Relaxed structures from a DFT study of ZrCp(NMe2)3 adsorbed on β-Si3N4(0001) with 6.0 OH and 6.0 NH per nm²

They can include metastable forms and reference structures, such as a clean host or a free molecule. Learned potentials proposed many of the starting structures, and made any amorphous part.

A slab (C11H59N63O9Si45Zr), relaxed in r2SCAN+rVV10 with the first 60 atoms held:
188
Lattice="13.1581 0 0 -6.5791 11.3953 0 0 0 32" pbc="T T F"
H 10.907 0.976 5
H 6.859 1.361 5
H 1.971 1.461 5
H 4.328 4.775 5
H 0.28 5.159 5
H 8.55 5.26 5
H -2.251 8.573 5
H 6.859 8.957 5
H 1.971 9.058 5
H 4.546 1.866 5.36
H -0.657 2.727 5.36
H 9.268 3.005 5.359
H -2.033 5.664 5.36
H 5.922 6.525 5.36
H 2.689 6.803 5.359
H 4.546 9.463 5.36
H -0.657 10.323 5.36
H -3.89 10.602 5.359
N 8.772 0 6.197
Si 10.487 0.212 6.197
Si 7.731 1.379 6.197
Si 1.52 2.207 6.197
N -0.203 2.392 6.197
N 4.609 2.426 6.197
N 8.752 2.779 6.197
N 2.193 3.798 6.197
Si 3.908 4.011 6.197
Si 1.152 5.177 6.197
Si 8.099 6.006 6.197
N -1.97 6.225 6.197
N 6.376 6.191 6.197
N 2.173 6.577 6.197
N -4.386 7.597 6.197
Si -2.672 7.809 6.197
Si 7.731 8.975 6.197
Si 1.52 9.804 6.197
N -0.203 9.989 6.197
N 4.609 10.023 6.197
N -4.406 10.375 6.197
N 4.386 0 7.649
N 10.985 1.02 7.649
N 1.97 1.372 7.649
N 6.782 1.406 7.649
Si 5.059 1.591 7.649
Si -1.152 2.42 7.649
Si 9.251 3.586 7.649
N -2.193 3.799 7.649
N 4.406 4.818 7.649
N 0.203 5.205 7.649
N 8.549 5.171 7.649
Si -1.52 5.389 7.649
Si 5.427 6.218 7.649
Si 2.672 7.384 7.649
N 4.386 7.597 7.649
N -2.173 8.617 7.649
N 1.97 8.969 7.649
N 6.782 9.003 7.649
Si 5.059 9.188 7.649
Si -1.152 10.017 7.649
Si -3.908 11.183 7.649
N 8.772 0.002 9.117
Si 10.492 0.2 9.098
Si 7.74 1.391 9.1
Si 1.506 2.208 9.099
N -0.22 2.402 9.099
N 4.613 2.405 9.102
N 8.768 2.791 9.1
N 2.193 3.798 9.122
Si 3.915 3.994 9.099
Si 1.161 5.189 9.095
Si 8.082 6.007 9.097
N -1.967 6.21 9.103
N 6.356 6.193 9.101
N 2.189 6.587 9.1
N 8.768 7.596 9.112
Si -2.671 7.799 9.1
Si 7.739 8.987 9.097
Si 1.506 9.807 9.093
N -0.22 9.988 9.101
N 4.615 10.007 9.099
N -4.394 10.387 9.1
N 10.998 1.002 10.546
N 1.947 1.374 10.549
N 0.219 5.232 10.546
N 8.52 5.171 10.546
N 1.969 8.979 10.533
N 6.797 9.024 10.546
N 6.801 1.429 10.551
Si 5.081 1.577 10.566
Si -1.163 2.411 10.562
Si 9.243 3.602 10.565
N 4.416 4.79 10.552
Si -1.503 5.395 10.568
Si 5.414 6.201 10.566
Si 2.668 7.404 10.562
N -2.181 8.595 10.553
Si 5.078 9.187 10.564
Si -1.158 9.99 10.571
Si -3.909 11.197 10.564
N -2.193 3.806 10.671
N 4.388 7.596 10.668
N -2.19 11.386 10.665
N -0.134 9.977 11.937
Si 10.479 0.229 12.015
Si 7.727 1.352 12.023
Si 1.539 2.213 12.015
N -0.164 2.42 11.966
N 4.57 2.436 11.971
N 8.754 2.733 11.97
Si 3.896 4.011 12.017
Si 1.154 5.15 12.006
Si 8.11 6.014 12.01
N 6.405 6.208 11.977
N -2.001 6.254 11.994
N 2.178 6.532 11.976
Si -2.694 7.831 12.025
Si 7.729 8.953 12.011
Si 1.554 9.822 11.995
N 4.583 10.051 11.97
N -4.406 10.331 11.97
N 8.785 0.008 12.139
N 2.197 3.796 12.148
N 8.763 7.59 12.111
H 4.117 1.814 12.639
H 9.526 2.639 12.63
H -0.464 3.136 12.627
H -2.511 5.633 12.624
H 2.961 6.423 12.623
H 6.106 6.93 12.635
H 4.113 9.435 12.634
H -3.647 10.256 12.646
H -0.564 10.396 12.755
H 11.854 1.406 13.245
H 8.462 4.237 13.235
H 5.261 5.207 13.24
H -0.614 5.696 13.159
H 1.981 8.052 13.215
H 1.86 0.441 13.258
O 10.936 1.098 13.321
O 6.771 1.329 13.343
O 2.055 1.389 13.327
H 6.04 1.962 13.276
O 4.351 4.876 13.325
O 0.142 5.092 13.288
O 8.649 5.187 13.312
O -2.323 8.749 13.318
O 6.76 8.904 13.324
O 2.13 9.008 13.287
H 6.029 9.539 13.268
H -1.584 8.53 13.906
H 0.399 7.326 14.24
H 4.246 7.895 14.47
C -0.059 7.681 15.15
H 1.858 5.347 15.201
H 0.497 9.844 15.193
H 3.351 10.137 15.235
C 4.228 7.599 15.537
H 4.088 6.518 15.579
C -0.013 9.011 15.654
H 5.228 7.831 15.934
H 2.954 4.22 15.998
H -0.965 5.82 15.977
H 1.199 3.962 16.074
C 1.986 4.732 16.097
C -0.776 6.879 16.074
N 3.19 8.285 16.265
C 3.386 9.719 16.253
H 4.356 9.995 16.694
H 2.611 10.224 16.84
C -0.683 9.016 16.892
Zr 1.478 7.53 17.146
C -1.149 7.704 17.154
N 1.928 5.537 17.3
H -0.806 9.874 17.537
H -1.696 7.385 18.029
H 3.039 4.201 18.497
C 2.075 4.731 18.491
H 1.286 3.966 18.563
H 3.566 7.756 18.931
N 1.509 8.207 19.09
H 2.022 5.355 19.385
C 2.854 8.176 19.648
H -0.435 8.773 19.647
H 3.206 9.184 19.917
C 0.579 8.764 20.043
H 0.851 9.796 20.317
H 2.893 7.559 20.558
H 0.57 8.18 20.975

A slab (C11H59N63O9Si45Zr), relaxed in r2SCAN+rVV10 with the first 60 atoms held:
188
Lattice="13.1581 0 0 -6.5791 11.3953 0 0 0 32" pbc="T T F"
H 10.907 0.976 5
H 6.859 1.361 5
H 1.971 1.461 5
H 4.328 4.775 5
H 0.28 5.159 5
H 8.55 5.26 5
H -2.251 8.573 5
H 6.859 8.957 5
H 1.971 9.058 5
H 4.546 1.866 5.36
H -0.657 2.727 5.36
H 9.268 3.005 5.359
H -2.033 5.664 5.36
H 5.922 6.525 5.36
H 2.689 6.803 5.359
H 4.546 9.463 5.36
H -0.657 10.323 5.36
H -3.89 10.602 5.359
N 8.772 0 6.197
Si 10.487 0.212 6.197
Si 7.731 1.379 6.197
Si 1.52 2.207 6.197
N -0.203 2.392 6.197
N 4.609 2.426 6.197
N 8.752 2.779 6.197
N 2.193 3.798 6.197
Si 3.908 4.011 6.197
Si 1.152 5.177 6.197
Si 8.099 6.006 6.197
N -1.97 6.225 6.197
N 6.376 6.191 6.197
N 2.173 6.577 6.197
N -4.386 7.597 6.197
Si -2.672 7.809 6.197
Si 7.731 8.975 6.197
Si 1.52 9.804 6.197
N -0.203 9.989 6.197
N 4.609 10.023 6.197
N -4.406 10.375 6.197
N 4.386 0 7.649
N 10.985 1.02 7.649
N 1.97 1.372 7.649
N 6.782 1.406 7.649
Si 5.059 1.591 7.649
Si -1.152 2.42 7.649
Si 9.251 3.586 7.649
N -2.193 3.799 7.649
N 4.406 4.818 7.649
N 0.203 5.205 7.649
N 8.549 5.171 7.649
Si -1.52 5.389 7.649
Si 5.427 6.218 7.649
Si 2.672 7.384 7.649
N 4.386 7.597 7.649
N -2.173 8.617 7.649
N 1.97 8.969 7.649
N 6.782 9.003 7.649
Si 5.059 9.188 7.649
Si -1.152 10.017 7.649
Si -3.908 11.183 7.649
N 8.771 0 9.118
Si 10.492 0.199 9.098
Si 7.74 1.391 9.098
Si 1.506 2.208 9.098
N -0.22 2.398 9.098
N 4.613 2.406 9.102
N 8.767 2.79 9.098
N 2.193 3.798 9.119
Si 3.914 3.995 9.099
Si 1.162 5.189 9.096
Si 8.082 6.009 9.096
N -1.966 6.209 9.101
N 6.357 6.196 9.101
N 2.187 6.59 9.101
N 8.77 7.597 9.116
Si -2.668 7.797 9.1
Si 7.74 8.988 9.097
Si 1.504 9.806 9.098
N -0.222 9.989 9.103
N 4.612 10.006 9.099
N -4.391 10.387 9.1
N 10.996 0.997 10.547
N 1.946 1.373 10.548
N 6.801 1.43 10.549
N 0.22 5.226 10.546
N 8.52 5.172 10.545
N 1.953 8.977 10.546
N 6.797 9.026 10.546
Si 5.08 1.582 10.566
Si -1.164 2.408 10.56
Si 9.246 3.605 10.56
N 4.416 4.79 10.55
Si -1.5 5.39 10.565
Si 5.412 6.202 10.565
Si 2.662 7.403 10.567
N -2.171 8.591 10.555
Si 5.076 9.184 10.562
Si -1.16 9.993 10.574
Si -3.91 11.198 10.565
N -2.192 3.803 10.662
N 4.384 7.596 10.667
N -2.189 11.39 10.667
Si 10.475 0.226 12.015
Si 7.733 1.359 12.014
Si 1.535 2.215 12.012
N -0.168 2.419 11.964
N 4.57 2.441 11.972
N 8.764 2.733 11.965
Si 3.892 4.016 12.017
Si 1.153 5.149 12.01
Si 8.112 6.012 12.01
N -2.003 6.247 11.981
N 6.408 6.212 11.972
N 2.168 6.531 11.972
Si -2.692 7.82 12.023
Si 7.731 8.956 12.01
Si 1.544 9.818 12.013
N -0.154 9.991 11.965
N 4.573 10.044 11.97
N -4.401 10.33 11.97
N 8.778 0.005 12.141
N 2.196 3.794 12.138
N 8.765 7.593 12.124
H 4.115 1.819 12.642
H 9.536 2.637 12.625
H -0.467 3.135 12.626
H -2.485 5.625 12.632
H 2.933 6.448 12.641
H 6.105 6.927 12.633
H 4.096 9.426 12.627
H -3.642 10.253 12.648
H -0.52 10.594 12.699
H 11.85 1.406 13.242
H 8.459 4.223 13.216
H -0.576 5.708 13.223
H 6.013 9.557 13.22
H 1.865 0.442 13.257
O 10.933 1.094 13.319
O 6.767 1.343 13.326
O 2.045 1.394 13.324
H 6.03 1.971 13.252
O 4.344 4.885 13.323
O 0.158 5.076 13.304
H 5.261 5.195 13.253
O 8.641 5.174 13.307
H 1.873 8.066 13.291
O 6.745 8.924 13.312
O 2.107 9.006 13.315
O -2.326 8.682 13.355
H -1.406 8.786 13.615
H 4.459 0.071 14.26
H 0.115 7.3 14.556
H 8.094 7.474 14.946
H -3.531 10.836 15.133
H 0.22 8.907 15.308
C -2.58 11.358 15.26
H -3.506 6.788 15.407
H 6.671 0.064 15.463
C 0.163 7.838 15.519
H 3.788 0.982 15.617
H -1.089 5.495 15.809
C 8.739 7.238 15.8
H 1.118 7.541 15.982
H 7.196 9.36 16.156
N -1.724 10.622 16.158
H 8.214 6.482 16.407
N -0.975 7.535 16.351
C -0.472 11.315 16.393
N -4.119 8.432 16.566
C -1.025 6.133 16.703
H 5.95 0.918 16.832
C 7.825 9.079 17.013
H 0.164 10.746 17.078
Zr -2.234 8.925 17.219
H -0.133 5.81 17.264
H -1.905 5.917 17.316
H -5.112 9.99 17.573
H 7.219 8.423 17.659
H 0.179 8.822 19.347
H -1.125 11.171 19.259
C -0.889 8.963 19.419
C -1.574 10.197 19.371
C -2.96 9.934 19.494
H -3.744 10.676 19.497
H -1.644 6.878 19.639
C -1.853 7.935 19.567
C -3.131 8.537 19.618
H -4.074 8.02 19.72

A slab (C11H59N63O9Si45Zr), relaxed in r2SCAN+rVV10 with the first 60 atoms held:
188
Lattice="13.1581 0 0 -6.5791 11.3953 0 0 0 32" pbc="T T F"
H 10.907 0.976 5
H 6.859 1.361 5
H 1.971 1.461 5
H 4.328 4.775 5
H 0.28 5.159 5
H 8.55 5.26 5
H -2.251 8.573 5
H 6.859 8.957 5
H 1.971 9.058 5
H 4.546 1.866 5.36
H -0.657 2.727 5.36
H 9.268 3.005 5.359
H -2.033 5.664 5.36
H 5.922 6.525 5.36
H 2.689 6.803 5.359
H 4.546 9.463 5.36
H -0.657 10.323 5.36
H -3.89 10.602 5.359
N 8.772 0 6.197
Si 10.487 0.212 6.197
Si 7.731 1.379 6.197
Si 1.52 2.207 6.197
N -0.203 2.392 6.197
N 4.609 2.426 6.197
N 8.752 2.779 6.197
N 2.193 3.798 6.197
Si 3.908 4.011 6.197
Si 1.152 5.177 6.197
Si 8.099 6.006 6.197
N -1.97 6.225 6.197
N 6.376 6.191 6.197
N 2.173 6.577 6.197
N -4.386 7.597 6.197
Si -2.672 7.809 6.197
Si 7.731 8.975 6.197
Si 1.52 9.804 6.197
N -0.203 9.989 6.197
N 4.609 10.023 6.197
N -4.406 10.375 6.197
N 4.386 0 7.649
N 10.985 1.02 7.649
N 1.97 1.372 7.649
N 6.782 1.406 7.649
Si 5.059 1.591 7.649
Si -1.152 2.42 7.649
Si 9.251 3.586 7.649
N -2.193 3.799 7.649
N 4.406 4.818 7.649
N 0.203 5.205 7.649
N 8.549 5.171 7.649
Si -1.52 5.389 7.649
Si 5.427 6.218 7.649
Si 2.672 7.384 7.649
N 4.386 7.597 7.649
N -2.173 8.617 7.649
N 1.97 8.969 7.649
N 6.782 9.003 7.649
Si 5.059 9.188 7.649
Si -1.152 10.017 7.649
Si -3.908 11.183 7.649
N 8.771 0 9.121
Si 10.492 0.198 9.098
Si 7.74 1.391 9.098
Si 1.511 2.212 9.1
N -0.217 2.394 9.1
N 4.615 2.413 9.098
N 8.769 2.789 9.099
N 2.193 3.803 9.12
Si 3.913 3.999 9.098
Si 1.16 5.192 9.097
Si 8.085 6.006 9.099
N -1.968 6.206 9.098
N 6.358 6.19 9.1
N 2.185 6.592 9.1
N -4.384 7.594 9.118
Si -2.665 7.797 9.101
Si 7.739 8.982 9.097
Si 1.501 9.807 9.098
N -0.224 9.995 9.102
N 4.614 10.006 9.1
N -4.398 10.388 9.1
N 6.799 1.433 10.55
N 4.413 4.797 10.55
N 0.216 5.234 10.546
N 8.52 5.168 10.55
N 6.794 8.983 10.54
N 10.994 0.995 10.551
N 1.968 1.392 10.553
Si 5.077 1.589 10.559
Si -1.159 2.401 10.563
Si 9.248 3.602 10.562
Si -1.506 5.388 10.562
Si 5.415 6.206 10.563
Si 2.665 7.409 10.56
N -2.165 8.592 10.554
N 1.941 8.976 10.55
Si 5.083 9.181 10.56
Si -1.173 10.005 10.568
Si -3.92 11.197 10.567
N 4.384 0.006 10.656
N -2.188 3.795 10.666
N 4.384 7.597 10.663
N -4.445 10.322 11.924
Si 10.471 0.219 12.015
Si 7.73 1.36 12.016
Si 1.546 2.216 12.013
N -0.156 2.412 11.966
N 4.569 2.451 11.967
N 8.764 2.731 11.97
Si 3.886 4.026 12.013
Si 1.147 5.173 12.008
Si 8.113 6.009 12.018
N -2.023 6.245 11.965
N 6.406 6.207 11.976
N 2.181 6.542 11.968
Si -2.699 7.833 12.029
Si 7.728 8.951 12.012
Si 1.532 9.817 12.017
N -0.169 10.02 11.97
N 4.572 10.042 11.965
N 8.772 0.002 12.149
N 2.185 3.813 12.149
N 8.765 7.586 12.148
H 4.097 1.821 12.616
H 9.539 2.632 12.626
H -0.471 3.117 12.63
H -2.496 5.623 12.621
H 2.955 6.442 12.623
H 6.111 6.935 12.628
H 4.122 9.418 12.634
H -0.488 10.716 12.643
H -4.06 10.657 12.799
H 6.014 1.967 13.218
H 8.45 4.216 13.221
H 5.257 5.207 13.241
H -0.584 5.798 13.176
H 1.87 8.034 13.233
O 10.923 1.082 13.328
O 2.127 1.335 13.268
O 6.748 1.338 13.32
H 11.855 1.351 13.295
O 4.343 4.886 13.327
O 0.155 5.175 13.307
O 8.631 5.167 13.32
O 6.754 8.909 13.324
H -1.3 8.964 13.271
O 2.054 8.983 13.322
H 6.056 9.58 13.27
O -2.21 8.642 13.354
H 1.982 1.728 14.145
H -0.884 3.251 14.751
H 1.579 4.153 15.227
C -0.119 2.722 15.298
C 1.181 3.21 15.57
H 10.087 4.13 15.7
H 12.007 0.854 15.943
C -0.267 1.476 15.954
H -1.923 6.226 16.252
C 1.84 2.253 16.39
C 0.947 1.184 16.621
C 10.222 3.809 16.746
H 2.842 2.338 16.783
H 10.3 2.717 16.755
H 1.148 0.302 17.209
H 2.86 4.724 17.153
H 9.3 4.072 17.284
C -1.848 5.869 17.291
N -1.775 4.424 17.355
H -0.959 6.316 17.738
Zr -0.143 3.254 17.773
H -2.731 6.248 17.825
C 2.55 5.094 18.13
H 2.541 6.193 18.082
N 1.255 4.577 18.499
H 3.323 4.814 18.863
N -0.748 2.091 19.373
H 10.363 2.532 19.374
H 10.739 0.836 19.736
H 1.233 1.456 19.681
C 0.838 5.11 19.788
H 0.768 6.207 19.762
H 0.02 0.182 19.91
C 11.074 1.875 19.878
C 0.221 1.257 20.05
H -0.147 4.724 20.074
H 1.542 4.841 20.589
H 11.014 2.086 20.957
H 0.23 1.447 21.134

A slab (C11H59N63O9Si45Zr), relaxed in r2SCAN+rVV10 with the first 60 atoms held:
188
Lattice="13.1581 0 0 -6.5791 11.3953 0 0 0 32" pbc="T T F"
H 10.907 0.976 5
H 6.859 1.361 5
H 1.971 1.461 5
H 4.328 4.775 5
H 0.28 5.159 5
H 8.55 5.26 5
H -2.251 8.573 5
H 6.859 8.957 5
H 1.971 9.058 5
H 4.546 1.866 5.36
H -0.657 2.727 5.36
H 9.268 3.005 5.359
H -2.033 5.664 5.36
H 5.922 6.525 5.36
H 2.689 6.803 5.359
H 4.546 9.463 5.36
H -0.657 10.323 5.36
H -3.89 10.602 5.359
N 8.772 0 6.197
Si 10.487 0.212 6.197
Si 7.731 1.379 6.197
Si 1.52 2.207 6.197
N -0.203 2.392 6.197
N 4.609 2.426 6.197
N 8.752 2.779 6.197
N 2.193 3.798 6.197
Si 3.908 4.011 6.197
Si 1.152 5.177 6.197
Si 8.099 6.006 6.197
N -1.97 6.225 6.197
N 6.376 6.191 6.197
N 2.173 6.577 6.197
N -4.386 7.597 6.197
Si -2.672 7.809 6.197
Si 7.731 8.975 6.197
Si 1.52 9.804 6.197
N -0.203 9.989 6.197
N 4.609 10.023 6.197
N -4.406 10.375 6.197
N 4.386 0 7.649
N 10.985 1.02 7.649
N 1.97 1.372 7.649
N 6.782 1.406 7.649
Si 5.059 1.591 7.649
Si -1.152 2.42 7.649
Si 9.251 3.586 7.649
N -2.193 3.799 7.649
N 4.406 4.818 7.649
N 0.203 5.205 7.649
N 8.549 5.171 7.649
Si -1.52 5.389 7.649
Si 5.427 6.218 7.649
Si 2.672 7.384 7.649
N 4.386 7.597 7.649
N -2.173 8.617 7.649
N 1.97 8.969 7.649
N 6.782 9.003 7.649
Si 5.059 9.188 7.649
Si -1.152 10.017 7.649
Si -3.908 11.183 7.649
N 8.772 0 9.124
Si 10.493 0.2 9.097
Si 7.739 1.391 9.096
Si 1.513 2.204 9.127
N -0.215 2.393 9.102
N 4.616 2.41 9.101
N 8.769 2.789 9.098
N 2.194 3.798 9.119
Si 3.912 3.995 9.097
Si 1.161 5.184 9.092
Si 8.083 6.007 9.098
N -1.969 6.21 9.095
N 6.357 6.188 9.099
N 2.183 6.587 9.095
N -4.386 7.596 9.119
Si -2.667 7.798 9.101
Si 7.74 8.986 9.091
Si 1.501 9.806 9.097
N -0.224 9.993 9.103
N 4.607 10.004 9.095
N -4.397 10.39 9.104
N 11.009 0.989 10.549
N 6.801 1.43 10.548
N 4.41 4.79 10.549
N 0.214 5.228 10.535
N 8.52 5.17 10.549
N 1.942 8.97 10.547
N 6.785 8.981 10.524
Si 5.073 9.166 10.543
N 1.95 1.391 10.598
Si 5.074 1.588 10.568
Si -1.149 2.405 10.568
Si 9.254 3.605 10.556
Si -1.506 5.391 10.556
Si 5.41 6.195 10.56
Si 2.658 7.396 10.558
N -2.173 8.596 10.556
Si -1.176 10.007 10.565
Si -3.928 11.209 10.574
N 4.382 0.005 10.657
N -2.186 3.798 10.658
N 4.378 7.586 10.658
N -4.456 10.328 11.932
Si 10.48 0.213 12.01
Si 7.749 1.36 12
N -0.177 2.422 11.996
N 4.575 2.45 11.977
N 8.781 2.729 11.96
Si 3.875 4.015 12.013
Si 1.146 5.147 11.994
Si 8.109 6.008 12.016
N -2.033 6.249 11.955
N 6.403 6.207 11.972
N 2.172 6.527 11.965
Si -2.705 7.837 12.028
Si 7.719 8.953 11.991
Si 1.533 9.812 12.011
N -0.168 10.015 11.967
N 4.556 10.016 11.962
Si 1.539 2.164 12.136
N 2.18 3.792 12.147
N 2.204 11.39 12.146
N 8.755 7.593 12.158
H 9.555 2.631 12.616
H -0.469 3.189 12.604
H -2.494 5.625 12.617
H 2.95 6.423 12.616
H 6.107 6.94 12.616
H 4.031 9.396 12.581
H -0.478 10.719 12.635
H 4.131 1.85 12.674
H -4.207 10.802 12.796
H 5.902 9.511 13.026
H 11.872 1.461 13.099
H -0.594 5.787 13.149
H 6.046 1.969 13.237
H 8.453 4.217 13.218
H 5.256 5.215 13.206
H 1.873 8.026 13.225
O 10.989 1.075 13.3
O 6.788 1.345 13.311
O 4.343 4.896 13.313
O 0.13 5.148 13.274
O 8.624 5.168 13.319
O 6.675 8.944 13.25
H -1.3 8.962 13.26
O 2.059 8.976 13.314
O -2.209 8.637 13.359
O 1.975 1.365 13.454
H 4.562 0.16 13.568
H -5.89 10.932 14.351
H 2.251 4.38 14.572
C 4.462 0.173 14.663
H -3.008 10.933 14.858
H -0.169 3.296 14.985
H -1.287 10.997 15.092
N 4.317 1.489 15.241
H -4.373 9.388 15.218
H 5.73 3.066 15.319
N -5.795 10.954 15.365
C 1.905 3.918 15.478
H 12.163 0.69 15.564
H 7.149 8.854 15.61
H 5.342 10.33 15.588
Zr 2.328 1.415 15.691
C 0.647 3.321 15.69
H 6.363 1.481 15.762
C 5.484 2.124 15.827
C -5.27 9.637 15.787
C 6.004 11.143 15.908
C 2.673 3.755 16.653
H 3.687 4.097 16.791
H -5.012 9.683 16.839
H 5.311 2.356 16.883
C 0.635 2.792 17.005
H 6.051 11.139 16.997
H -1.756 11.291 17.102
N 2.787 0.317 17.46
H -0.199 2.295 17.477
C 1.883 3.077 17.602
H -2.689 9.9 17.674
C -2.571 10.995 17.757
H 0.923 0.617 18.414
C 1.88 0.121 18.57
H 2.192 2.791 18.594
H -4.912 10.45 18.758
H -2.245 11.192 18.791
H 2.305 0.51 19.511

A slab (C11H59N63O9Si45Zr), relaxed in r2SCAN+rVV10 with the first 60 atoms held:
188
Lattice="13.1581 0 0 -6.5791 11.3953 0 0 0 32" pbc="T T F"
H 10.907 0.976 5
H 6.859 1.361 5
H 1.971 1.461 5
H 4.328 4.775 5
H 0.28 5.159 5
H 8.55 5.26 5
H -2.251 8.573 5
H 6.859 8.957 5
H 1.971 9.058 5
H 4.546 1.866 5.36
H -0.657 2.727 5.36
H 9.268 3.005 5.359
H -2.033 5.664 5.36
H 5.922 6.525 5.36
H 2.689 6.803 5.359
H 4.546 9.463 5.36
H -0.657 10.323 5.36
H -3.89 10.602 5.359
N 8.772 0 6.197
Si 10.487 0.212 6.197
Si 7.731 1.379 6.197
Si 1.52 2.207 6.197
N -0.203 2.392 6.197
N 4.609 2.426 6.197
N 8.752 2.779 6.197
N 2.193 3.798 6.197
Si 3.908 4.011 6.197
Si 1.152 5.177 6.197
Si 8.099 6.006 6.197
N -1.97 6.225 6.197
N 6.376 6.191 6.197
N 2.173 6.577 6.197
N -4.386 7.597 6.197
Si -2.672 7.809 6.197
Si 7.731 8.975 6.197
Si 1.52 9.804 6.197
N -0.203 9.989 6.197
N 4.609 10.023 6.197
N -4.406 10.375 6.197
N 4.386 0 7.649
N 10.985 1.02 7.649
N 1.97 1.372 7.649
N 6.782 1.406 7.649
Si 5.059 1.591 7.649
Si -1.152 2.42 7.649
Si 9.251 3.586 7.649
N -2.193 3.799 7.649
N 4.406 4.818 7.649
N 0.203 5.205 7.649
N 8.549 5.171 7.649
Si -1.52 5.389 7.649
Si 5.427 6.218 7.649
Si 2.672 7.384 7.649
N 4.386 7.597 7.649
N -2.173 8.617 7.649
N 1.97 8.969 7.649
N 6.782 9.003 7.649
Si 5.059 9.188 7.649
Si -1.152 10.017 7.649
Si -3.908 11.183 7.649
N 8.772 0 9.123
Si 10.493 0.2 9.099
Si 7.738 1.39 9.097
Si 1.511 2.202 9.132
N -0.217 2.394 9.103
N 4.615 2.409 9.1
N 8.767 2.788 9.098
N 2.194 3.796 9.122
Si 3.911 3.994 9.096
Si 1.161 5.183 9.093
Si 8.084 6.007 9.098
N -1.97 6.209 9.095
N 6.358 6.186 9.098
N 2.185 6.586 9.094
N -4.385 7.596 9.12
Si -2.665 7.798 9.099
Si 7.742 8.987 9.089
Si 1.501 9.806 9.097
N -0.225 9.995 9.103
N 4.607 10.004 9.095
N -4.397 10.393 9.105
N 4.409 4.787 10.549
N 0.216 5.23 10.537
N 8.52 5.169 10.549
N 1.94 8.967 10.546
N 6.789 8.985 10.521
Si 5.075 9.168 10.543
N 11.007 0.989 10.552
N 1.939 1.391 10.608
N 6.8 1.43 10.55
Si 5.073 1.588 10.566
Si -1.153 2.406 10.569
Si 9.251 3.603 10.557
Si -1.505 5.388 10.553
Si 5.41 6.193 10.557
Si 2.663 7.396 10.555
N -2.168 8.595 10.553
Si -1.177 10.01 10.566
Si -3.934 11.213 10.577
N 4.377 0.006 10.664
N -2.189 3.798 10.655
N 4.382 7.586 10.653
N -4.451 10.318 11.932
Si 10.482 0.211 12.014
Si 7.749 1.355 12.004
N -0.189 2.431 11.999
N 4.558 2.443 11.973
N 8.776 2.728 11.963
Si 3.862 4.014 12.01
Si 1.151 5.152 11.999
Si 8.11 6.005 12.016
N -2.036 6.246 11.953
N 6.404 6.207 11.97
N 2.188 6.523 11.959
Si -2.703 7.836 12.023
Si 7.72 8.944 11.985
Si 1.534 9.809 12.011
N -0.169 10.019 11.969
N 4.559 10.015 11.961
N 2.206 11.385 12.142
Si 1.522 2.162 12.158
N 2.171 3.791 12.17
N 8.759 7.588 12.16
H 4.081 1.815 12.62
H 9.548 2.633 12.622
H -0.493 3.185 12.615
H -2.51 5.622 12.607
H 2.966 6.417 12.61
H 6.113 6.949 12.607
H 4.039 9.395 12.584
H -0.466 10.736 12.63
H -4.106 10.722 12.796
H 5.909 9.503 13.037
H 11.867 1.454 13.122
H -0.623 5.832 13.067
H 8.45 4.219 13.235
H 5.267 5.233 13.153
H 1.881 8.014 13.206
O 6.668 8.912 13.237
H -1.285 8.974 13.226
O 10.986 1.065 13.311
O 6.795 1.316 13.32
H 6.068 1.955 13.287
O 4.36 4.903 13.295
O 0.116 5.218 13.258
O 8.627 5.17 13.322
O -2.191 8.644 13.345
O 2.058 8.966 13.308
O 1.936 1.355 13.475
H 4.624 0.308 14.219
H -5.608 10.881 14.324
H 4.62 3.015 14.582
H -0.348 3.797 14.805
H -3.817 9.56 14.925
C 4.497 0.845 15.147
H 1.443 5.432 15.209
H 7.859 8.639 15.222
C 4.505 2.245 15.33
N -5.523 10.75 15.331
H -0.178 2.157 15.436
H 12.21 0.004 15.478
C -4.727 9.517 15.524
H 5.837 9.636 15.493
C 0.072 3.217 15.629
N 1.508 3.401 15.737
Zr 2.15 1.49 15.778
H 2.992 4.86 15.839
C 6.258 10.584 15.84
C 1.911 4.769 15.943
C 4.271 0.241 16.407
H -0.46 3.474 16.556
H -4.446 9.409 16.569
H -2.361 10.576 16.599
C 4.28 2.502 16.705
H 1.625 5.132 16.943
H 6.257 10.606 16.925
H 4.215 3.474 17.166
C 4.148 1.267 17.367
N 1.251 1.235 17.698
H -4.954 10.562 17.922
H 0.97 3.294 18.085
H 3.958 1.13 18.421
C 1.382 0.049 18.511
C 1.069 2.348 18.61
H -6.122 11.224 19.068
H 0.176 2.208 19.239
H 2.176 0.154 19.273
H 1.924 2.447 19.305
